Relaxed structures from a DFT study of the gas-phase reaction WF6 + cyclo[OSiH2OSiH2] → W(OSiH2OSiH2F)F5; second reactant: a molecular model of a siloxane ring of two Si, surface modeled: silica

They can include metastable forms and fragments. Learned potentials proposed many of the starting structures.

A free molecule (6 F, 4 H, 2 O, 2 Si and 1 W atoms, singlet), relaxed in ωB97X-D3(BJ):
15
pbc="F F F"
W 0.787 -0.8 1.699
F 0.104 -1.391 3.315
F 1.163 -2.553 1.267
F 2.455 -0.634 2.457
F 0.367 0.918 2.239
F -0.929 -0.996 1.01
O 1.358 -0.19 0.075
Si 1.092 0.461 -1.444
H 1.459 1.888 -1.344
H 1.92 -0.302 -2.392
O -0.475 0.262 -1.79
Si -1.981 0.698 -1.32
H -1.91 1.49 -0.075
H -2.833 -0.499 -1.238
F -2.576 1.647 -2.459
